Relaxed structures from a DFT study of these cases:
- tetrakis(tert-butoxo)hafnium adsorbed on a full inhibitor layer of butanal (bound by butanal → C4H7O* + ½ H2; 3.8 per nm²) on bare Ru(0001)
- the reaction Hf(OtBu)4 → C16H35HfO4* + H* (by C-H scission; Hf(OtBu)4 = tetrakis(tert-butoxo)hafnium) at a full inhibitor layer of butanal (bound by butanal → C4H7O* + ½ H2; 3.8 per nm²) on bare Ru(0001)
- the reaction Hf(OtBu)4 → Hf(OtBu)3* + OtBu* (Hf(OtBu)4 = tetrakis(tert-butoxo)hafnium) at a full inhibitor layer of butanal (bound by butanal → C4H7O* + ½ H2; 3.8 per nm²) on bare Ru(0001)
- the reaction [C4H7O]* + Hf(OtBu)4 → OtBu* + [C4H7O]Hf(OtBu)3* (Hf(OtBu)4 = tetrakis(tert-butoxo)hafnium) at a full inhibitor layer of butanal (bound by butanal → C4H7O* + ½ H2; 3.8 per nm²) on bare Ru(0001)
- tetrakis(tert-butoxo)hafnium adsorbed on a full inhibitor layer of butanal (bound by butanal → C4H7O* + ½ H2; 3.8 per nm²), less one molecule per cell, on bare Ru(0001)
- the reaction Hf(OtBu)4 → C16H35HfO4* + H* (by C-H scission; Hf(OtBu)4 = tetrakis(tert-butoxo)hafnium) at a full inhibitor layer of butanal (bound by butanal → C4H7O* + ½ H2; 3.8 per nm²), less one molecule per cell, on bare Ru(0001)
- the reaction Hf(OtBu)4 → Hf(OtBu)3* + OtBu* (Hf(OtBu)4 = tetrakis(tert-butoxo)hafnium) at a full inhibitor layer of butanal (bound by butanal → C4H7O* + ½ H2; 3.8 per nm²), less one molecule per cell, on bare Ru(0001)
- the reaction [C4H7O]* + Hf(OtBu)4 → OtBu* + [C4H7O]Hf(OtBu)3* (Hf(OtBu)4 = tetrakis(tert-butoxo)hafnium) at a full inhibitor layer of butanal (bound by butanal → C4H7O* + ½ H2; 3.8 per nm²), less one molecule per cell, on bare Ru(0001)

They can include metastable forms and reference structures, such as a clean host or a free molecule. Learned potentials proposed many of the starting structures, and made any amorphous part.

A slab (C20H35O5Ru100), relaxed in r2SCAN+rVV10 with the first 50 atoms held:
160
Lattice="13.485 0 0 -6.7425 11.6784 0 0 0 25" pbc="T T F"
Ru 0 1.557 6
Ru 2.697 1.557 6
Ru 5.394 1.557 6
Ru 8.091 1.557 6
Ru 10.788 1.557 6
Ru -1.349 3.893 6
Ru 1.348 3.893 6
Ru 4.045 3.893 6
Ru 6.742 3.893 6
Ru 9.439 3.893 6
Ru -2.697 6.229 6
Ru 0 6.229 6
Ru 2.697 6.229 6
Ru 5.394 6.229 6
Ru 8.091 6.229 6
Ru -4.046 8.564 6
Ru -1.349 8.564 6
Ru 1.348 8.564 6
Ru 4.045 8.564 6
Ru 6.742 8.564 6
Ru -5.394 10.9 6
Ru -2.697 10.9 6
Ru 0 10.9 6
Ru 2.697 10.9 6
Ru 5.394 10.9 6
Ru 1.348 0.779 8.126
Ru 4.045 0.779 8.126
Ru 6.742 0.779 8.126
Ru 9.439 0.779 8.126
Ru 12.136 0.779 8.126
Ru 0 3.114 8.126
Ru 2.697 3.114 8.126
Ru 5.394 3.114 8.126
Ru 8.091 3.114 8.126
Ru 10.788 3.114 8.126
Ru -1.349 5.45 8.126
Ru 1.348 5.45 8.126
Ru 4.045 5.45 8.126
Ru 6.742 5.45 8.126
Ru 9.439 5.45 8.126
Ru -2.697 7.786 8.126
Ru 0 7.786 8.126
Ru 2.697 7.786 8.126
Ru 5.394 7.786 8.126
Ru 8.091 7.786 8.126
Ru -4.046 10.121 8.126
Ru -1.349 10.121 8.126
Ru 1.348 10.121 8.126
Ru 4.045 10.121 8.126
Ru 6.742 10.121 8.126
Ru 2.688 1.557 10.236
Ru 5.403 1.552 10.247
Ru 8.086 1.565 10.243
Ru 10.798 1.553 10.227
Ru 9.434 3.88 10.25
Ru 5.402 6.212 10.232
Ru -1.347 8.561 10.233
Ru 4.042 8.565 10.238
Ru 6.755 8.556 10.237
Ru -2.691 10.879 10.234
Ru 2.698 10.887 10.24
Ru 5.379 10.894 10.248
Ru -0.004 1.559 10.271
Ru -1.351 3.879 10.276
Ru 1.348 3.889 10.263
Ru 4.045 3.88 10.256
Ru 6.732 3.883 10.28
Ru -2.705 6.239 10.254
Ru 0.005 6.219 10.256
Ru 2.685 6.23 10.258
Ru 8.071 6.233 10.252
Ru -4.056 8.557 10.266
Ru 1.349 8.554 10.268
Ru -5.41 10.896 10.271
Ru -0.013 10.906 10.254
Ru 4.003 0.734 12.33
Ru 9.399 0.743 12.341
Ru 1.355 0.771 12.301
Ru 6.773 0.792 12.306
Ru 12.146 0.783 12.28
Ru 2.764 3.114 12.299
Ru 5.338 3.116 12.339
Ru 10.719 3.117 12.323
Ru 8.132 3.157 12.325
Ru -1.375 5.447 12.268
Ru 1.313 5.441 12.338
Ru 4.06 5.452 12.277
Ru 6.759 5.452 12.295
Ru 9.399 5.484 12.271
Ru 0.006 7.765 12.308
Ru 2.714 7.8 12.313
Ru 8.08 7.75 12.302
Ru -4.075 10.096 12.291
Ru -1.321 10.11 12.315
Ru 1.359 10.114 12.275
Ru 4.1 10.134 12.306
Ru 6.679 10.127 12.332
Ru -0.033 3.092 12.396
Ru 5.378 7.744 12.354
Ru -2.709 7.762 12.377
O 3.933 2.832 14.134
O 9.379 2.895 14.132
O 5.225 9.897 14.145
C 2.872 0.624 14.236
H 1.893 1.175 14.234
C 4.272 7.638 14.247
H -0.354 7.871 14.228
C -1.362 8.451 14.189
C 8.361 0.66 14.27
H 7.361 1.171 14.308
H 3.259 8.138 14.278
O -1.271 9.752 14.34
H -4.063 10.099 14.309
C 4.004 1.498 14.367
C 9.468 1.567 14.367
O 0.941 5.247 14.358
H 3.919 5.47 14.397
C 5.356 8.57 14.382
C 0.797 3.941 14.494
H -1.445 5.824 14.535
H 1.25 10.192 14.483
C -0.441 3.257 14.584
C -2.502 7.668 14.56
H -1.327 3.878 14.684
H 12.407 1.194 14.824
H 1.701 3.393 14.79
H 4.838 1.177 14.994
H 10.323 1.257 14.969
H -3.153 5.661 14.98
C 4.309 6.327 15.003
H 6.21 8.295 15.004
C -3.915 10.99 14.982
C -2.264 6.291 15.112
H -3.296 8.228 15.051
C 1.682 11.046 15.054
H 5.349 6.066 15.223
H 2.732 10.788 15.224
C -0.524 1.973 15.374
H -2.937 10.791 15.423
H 0.479 1.565 15.51
H -6.016 10.959 15.517
H 2.412 6.561 16.008
C -5.039 10.897 16.005
H -0.148 11.322 16.174
C 3.454 6.366 16.266
C 0.91 11.131 16.367
H -4.989 9.945 16.539
H 11.312 2.613 16.636
C -1.832 6.306 16.578
H 1.778 0.024 16.741
C -1.17 2.191 16.74
H -0.907 6.874 16.699
H 3.498 5.411 16.793
H -1.662 5.293 16.947
H 3.808 7.153 16.937
H 0.982 10.196 16.925
H 8.047 0.26 16.989
H -2.601 6.771 17.2
H 12.235 1.251 17.291
H -0.577 2.888 17.337

A slab (C36H71HfO9Ru100), relaxed in r2SCAN+rVV10 with the first 50 atoms held:
217
Lattice="13.485 0 0 -6.7425 11.6784 0 0 0 30" pbc="T T F"
Ru 0 1.557 6
Ru 2.697 1.557 6
Ru 5.394 1.557 6
Ru 8.091 1.557 6
Ru 10.788 1.557 6
Ru -1.349 3.893 6
Ru 1.348 3.893 6
Ru 4.045 3.893 6
Ru 6.742 3.893 6
Ru 9.439 3.893 6
Ru -2.697 6.229 6
Ru 0 6.229 6
Ru 2.697 6.229 6
Ru 5.394 6.229 6
Ru 8.091 6.229 6
Ru -4.046 8.564 6
Ru -1.349 8.564 6
Ru 1.348 8.564 6
Ru 4.045 8.564 6
Ru 6.742 8.564 6
Ru -5.394 10.9 6
Ru -2.697 10.9 6
Ru 0 10.9 6
Ru 2.697 10.9 6
Ru 5.394 10.9 6
Ru 1.348 0.779 8.126
Ru 4.045 0.779 8.126
Ru 6.742 0.779 8.126
Ru 9.439 0.779 8.126
Ru 12.136 0.779 8.126
Ru 0 3.114 8.126
Ru 2.697 3.114 8.126
Ru 5.394 3.114 8.126
Ru 8.091 3.114 8.126
Ru 10.788 3.114 8.126
Ru -1.349 5.45 8.126
Ru 1.348 5.45 8.126
Ru 4.045 5.45 8.126
Ru 6.742 5.45 8.126
Ru 9.439 5.45 8.126
Ru -2.697 7.786 8.126
Ru 0 7.786 8.126
Ru 2.697 7.786 8.126
Ru 5.394 7.786 8.126
Ru 8.091 7.786 8.126
Ru -4.046 10.121 8.126
Ru -1.349 10.121 8.126
Ru 1.348 10.121 8.126
Ru 4.045 10.121 8.126
Ru 6.742 10.121 8.126
Ru 10.785 1.564 10.221
Ru 1.352 3.892 10.249
Ru 9.446 3.88 10.238
Ru 5.389 6.218 10.247
Ru 8.081 6.241 10.243
Ru 6.755 8.548 10.237
Ru -1.351 8.562 10.235
Ru 4.045 8.56 10.24
Ru -0.015 10.906 10.246
Ru 2.685 10.898 10.247
Ru 5.388 10.89 10.229
Ru 5.384 1.546 10.256
Ru 0.004 1.566 10.274
Ru 2.694 1.553 10.254
Ru 8.082 1.554 10.259
Ru -1.345 3.885 10.269
Ru 4.04 3.879 10.262
Ru 6.726 3.882 10.254
Ru -2.702 6.238 10.269
Ru 0.01 6.22 10.257
Ru 2.693 6.23 10.255
Ru -4.05 8.554 10.268
Ru 1.348 8.558 10.254
Ru -5.406 10.903 10.265
Ru -2.693 10.899 10.257
Ru 9.39 0.738 12.35
Ru 1.36 0.766 12.297
Ru 6.736 0.794 12.288
Ru 12.141 0.777 12.258
Ru 2.712 3.115 12.312
Ru 5.359 3.092 12.301
Ru 8.046 3.142 12.289
Ru 10.776 3.072 12.314
Ru -1.365 5.431 12.278
Ru 1.363 5.438 12.333
Ru 4.064 5.416 12.278
Ru 6.77 5.413 12.307
Ru 9.393 5.442 12.292
Ru 0.029 7.771 12.305
Ru 2.711 7.805 12.311
Ru 8.078 7.776 12.295
Ru -4.075 10.1 12.301
Ru -1.304 10.112 12.32
Ru 1.353 10.126 12.272
Ru 4.089 10.135 12.258
Ru 6.669 10.124 12.316
Ru 0.012 3.094 12.405
Ru -2.692 7.739 12.372
Ru 5.359 7.749 12.392
Ru 4.019 0.779 12.466
O 8.107 4.632 13.897
C -1.248 8.422 14.145
H -4.284 9.576 14.075
O 5.206 10.02 14.087
H -0.192 7.892 14.171
H 3.184 8.337 14.202
C 2.887 0.171 14.283
C 10.298 1.354 14.291
O 10.496 2.673 14.278
C 4.179 7.793 14.263
C 1.156 3.892 14.384
O 1.234 5.206 14.372
H -1.058 5.828 14.383
C 5.288 8.697 14.371
O -1.216 9.714 14.361
C 9.026 0.743 14.51
H 11.181 0.723 14.518
H 2.042 0.842 14.493
H 2.127 3.343 14.509
C -2.32 7.547 14.521
C 4.16 0.789 14.628
C -0.044 3.174 14.641
H 8.214 1.44 14.724
H -0.263 1.018 14.835
H -0.907 3.798 14.843
H 5.7 4.463 14.776
H -2.763 5.463 14.753
H 3.628 5.768 14.81
C -4.114 10.447 14.805
H 1.331 10.513 14.829
H 4.95 0.081 14.885
H 7.216 6.776 14.865
C -1.95 6.161 14.964
H -3.118 8.014 15.095
H 6.088 8.442 15.067
H 3.081 10.52 15.074
H 7.243 10.678 15.144
C 4.135 6.644 15.241
C 2.171 11.103 15.236
H 6.531 3.006 15.31
C 7.784 4.746 15.308
H -3.215 10.114 15.322
O 4.177 1.924 15.418
C -0.037 1.891 15.459
C 6.433 4.078 15.491
H 5.158 6.346 15.463
C 7.772 6.234 15.635
H 8.793 6.621 15.652
C -5.346 10.387 15.695
H 0.978 1.717 15.841
H 9.831 4.318 15.906
H 8.734 2.963 16.114
H 7.99 9.371 16.072
C 8.818 4.046 16.18
H 11.465 2.141 16.309
H 2.364 7.231 16.348
C -1.552 6.084 16.437
H 6.051 4.227 16.505
C 3.429 7.059 16.527
C -1.009 1.91 16.639
H 7.314 6.419 16.611
H -0.672 6.701 16.634
H -5.222 11.053 16.552
H -1.322 5.058 16.729
C 1.945 11.315 16.733
H 7.781 0.218 16.918
H 3.864 7.983 16.921
H 12.466 0.935 17.135
H -2.373 6.441 17.066
H 9.527 0.186 17.168
H 0.884 3.852 17.194
H 8.653 4.345 17.217
H -3.154 9.117 17.179
H 3.529 6.282 17.288
H 1.85 10.361 17.258
Hf 4.295 1.787 17.412
H -0.732 2.659 17.382
H -0.891 10.071 17.565
H 1.704 5.317 17.703
O 3.785 0.006 17.943
C 1.179 4.436 18.064
O 6.035 2.097 18.203
O 3.142 3.098 18.198
C -3.423 9.334 18.213
H -4.496 9.518 18.272
H 8.638 2.488 18.409
H 7.062 4.553 18.453
H 0.281 4.762 18.592
C -1.146 10.266 18.61
C -2.642 10.533 18.734
H 0.978 1.756 18.789
H -3.189 8.453 18.816
H -0.569 11.131 18.944
C 2.071 3.61 18.98
H -0.854 9.398 19.205
C 8.15 2.161 19.325
C 6.585 4.14 19.341
H 5.534 4.436 19.337
H 8.202 1.071 19.366
C 6.696 2.618 19.358
C 1.319 2.428 19.58
H 3.244 5.3 19.64
H 0.448 2.764 20.147
C 2.651 4.495 20.078
H 1.975 1.866 20.248
H 8.697 2.566 20.179
H 7.065 4.572 20.221
C -3.056 10.815 20.174
H -4.13 11 20.22
H 4.205 0.013 20.563
C 6.018 2.073 20.612
H 4.953 2.319 20.606
H 6.129 0.989 20.664
H 3.289 3.917 20.749
H 1.849 4.943 20.668
H -2.824 9.963 20.816
H 6.464 2.504 21.511

A slab (C36H71HfO9Ru100), relaxed in r2SCAN+rVV10 with the first 50 atoms held:
217
Lattice="13.485 0 0 -6.7425 11.6784 0 0 0 30" pbc="T T F"
Ru 0 1.557 6
Ru 2.697 1.557 6
Ru 5.394 1.557 6
Ru 8.091 1.557 6
Ru 10.788 1.557 6
Ru -1.349 3.893 6
Ru 1.348 3.893 6
Ru 4.045 3.893 6
Ru 6.742 3.893 6
Ru 9.439 3.893 6
Ru -2.697 6.229 6
Ru 0 6.229 6
Ru 2.697 6.229 6
Ru 5.394 6.229 6
Ru 8.091 6.229 6
Ru -4.046 8.564 6
Ru -1.349 8.564 6
Ru 1.348 8.564 6
Ru 4.045 8.564 6
Ru 6.742 8.564 6
Ru -5.394 10.9 6
Ru -2.697 10.9 6
Ru 0 10.9 6
Ru 2.697 10.9 6
Ru 5.394 10.9 6
Ru 1.348 0.779 8.126
Ru 4.045 0.779 8.126
Ru 6.742 0.779 8.126
Ru 9.439 0.779 8.126
Ru 12.136 0.779 8.126
Ru 0 3.114 8.126
Ru 2.697 3.114 8.126
Ru 5.394 3.114 8.126
Ru 8.091 3.114 8.126
Ru 10.788 3.114 8.126
Ru -1.349 5.45 8.126
Ru 1.348 5.45 8.126
Ru 4.045 5.45 8.126
Ru 6.742 5.45 8.126
Ru 9.439 5.45 8.126
Ru -2.697 7.786 8.126
Ru 0 7.786 8.126
Ru 2.697 7.786 8.126
Ru 5.394 7.786 8.126
Ru 8.091 7.786 8.126
Ru -4.046 10.121 8.126
Ru -1.349 10.121 8.126
Ru 1.348 10.121 8.126
Ru 4.045 10.121 8.126
Ru 6.742 10.121 8.126
Ru 10.785 1.563 10.22
Ru 1.352 3.892 10.247
Ru 9.446 3.88 10.239
Ru 5.39 6.219 10.245
Ru 8.08 6.241 10.244
Ru 6.754 8.547 10.238
Ru -1.352 8.562 10.235
Ru 4.045 8.559 10.239
Ru -0.015 10.905 10.246
Ru 2.683 10.899 10.247
Ru 5.389 10.889 10.229
Ru 5.383 1.546 10.256
Ru 0.004 1.566 10.274
Ru 2.693 1.553 10.254
Ru 8.082 1.554 10.26
Ru -1.346 3.885 10.268
Ru 4.04 3.877 10.261
Ru 6.725 3.882 10.255
Ru -2.703 6.238 10.27
Ru 0.009 6.22 10.256
Ru 2.692 6.23 10.252
Ru -4.05 8.555 10.268
Ru 1.347 8.558 10.255
Ru -5.406 10.903 10.265
Ru -2.694 10.899 10.257
Ru 9.39 0.737 12.35
Ru 1.359 0.765 12.297
Ru 6.735 0.794 12.287
Ru 12.141 0.777 12.258
Ru 2.712 3.116 12.312
Ru 5.358 3.09 12.301
Ru 8.046 3.142 12.289
Ru 10.776 3.071 12.313
Ru -1.364 5.431 12.277
Ru 1.364 5.437 12.33
Ru 4.062 5.419 12.275
Ru 6.771 5.414 12.306
Ru 9.392 5.441 12.292
Ru 0.028 7.77 12.304
Ru 2.713 7.802 12.311
Ru 8.079 7.776 12.296
Ru -4.074 10.1 12.303
Ru -1.305 10.111 12.319
Ru 1.353 10.126 12.272
Ru 4.089 10.136 12.256
Ru 6.669 10.122 12.317
Ru 0.012 3.093 12.404
Ru -2.691 7.738 12.372
Ru 5.356 7.747 12.398
Ru 4.021 0.779 12.465
O 8.099 4.638 13.896
C -1.244 8.424 14.146
H -4.286 9.57 14.071
O 5.206 10.022 14.083
H -0.188 7.895 14.171
H 3.178 8.354 14.191
C 2.886 0.167 14.278
C 10.295 1.354 14.294
O 10.491 2.673 14.279
C 4.167 7.799 14.266
C 1.159 3.888 14.376
O 1.238 5.202 14.367
H -1.049 5.833 14.389
C 5.281 8.698 14.371
O -1.214 9.716 14.361
C 9.025 0.74 14.511
H 11.179 0.724 14.518
H 2.043 0.84 14.491
H 2.13 3.338 14.5
C -2.316 7.548 14.522
C 4.162 0.782 14.623
C -0.042 3.172 14.64
H 8.211 1.435 14.724
H -0.264 1.017 14.848
H -0.901 3.802 14.843
H 5.687 4.501 14.794
H -2.75 5.461 14.761
C -4.117 10.444 14.8
H 1.335 10.504 14.818
H 4.949 0.069 14.877
H 3.573 5.801 14.879
H 7.168 6.777 14.882
C -1.94 6.165 14.968
H -3.112 8.016 15.097
H 6.076 8.445 15.072
H 3.085 10.52 15.075
H 7.239 10.676 15.134
C 2.171 11.097 15.232
H 6.51 3.027 15.295
C 7.777 4.76 15.307
C 4.098 6.678 15.278
H -3.22 10.111 15.32
O 4.184 1.911 15.423
C -0.037 1.894 15.465
C 6.423 4.098 15.495
H 5.112 6.367 15.521
C 7.77 6.248 15.626
H 8.787 6.643 15.58
C -5.352 10.384 15.687
H 0.975 1.721 15.853
H 9.824 4.338 15.911
H 8.732 2.976 16.101
H 7.983 9.369 16.065
C 8.81 4.059 16.178
H 11.46 2.15 16.304
C -1.542 6.097 16.442
H 2.331 7.343 16.351
H 6.054 4.231 16.515
C 3.39 7.154 16.546
H -5.229 11.051 16.545
C -1.014 1.928 16.642
H 7.366 6.438 16.625
H -0.67 6.727 16.637
H -1.297 5.075 16.736
C 1.934 11.304 16.728
H 7.774 0.218 16.908
H 3.841 8.081 16.913
H -2.367 6.446 17.071
H 9.518 0.163 17.174
H 12.462 0.962 17.155
H 0.92 3.87 17.186
H 8.638 4.348 17.216
H -3.208 9.08 17.157
H 1.822 10.349 17.247
H 3.466 6.403 17.334
Hf 4.303 1.751 17.415
H -0.742 2.691 17.372
H -0.924 10.007 17.499
H 1.745 5.307 17.768
O -2.956 11.645 17.929
C 1.201 4.418 18.084
O 6.045 2.06 18.201
O 3.147 3.052 18.21
C -3.456 9.299 18.196
H -4.524 9.502 18.271
H 8.647 2.476 18.391
H 7.06 4.525 18.471
H 0.294 4.735 18.603
C -1.156 10.194 18.552
H 0.95 1.722 18.719
C -2.645 10.483 18.707
H -3.229 8.413 18.793
H -0.56 11.046 18.885
C 2.067 3.552 18.988
H -0.866 9.314 19.13
H 8.23 1.045 19.337
C 8.168 2.135 19.307
H 5.53 4.383 19.35
C 6.711 2.577 19.355
C 6.585 4.098 19.353
C 1.292 2.359 19.537
H 3.233 5.213 19.727
H 0.421 2.684 20.11
C 2.638 4.391 20.127
H 1.935 1.764 20.189
H 8.717 2.536 20.162
H 7.058 4.526 20.239
C -3.025 10.763 20.157
H -4.098 10.956 20.227
H -2.492 11.633 20.537
H 6.169 0.931 20.649
C 6.048 2.014 20.61
H 4.982 2.253 20.616
H 1.83 4.814 20.728
H 3.27 3.785 20.778
H -2.787 9.906 20.79
H 6.499 2.44 21.509
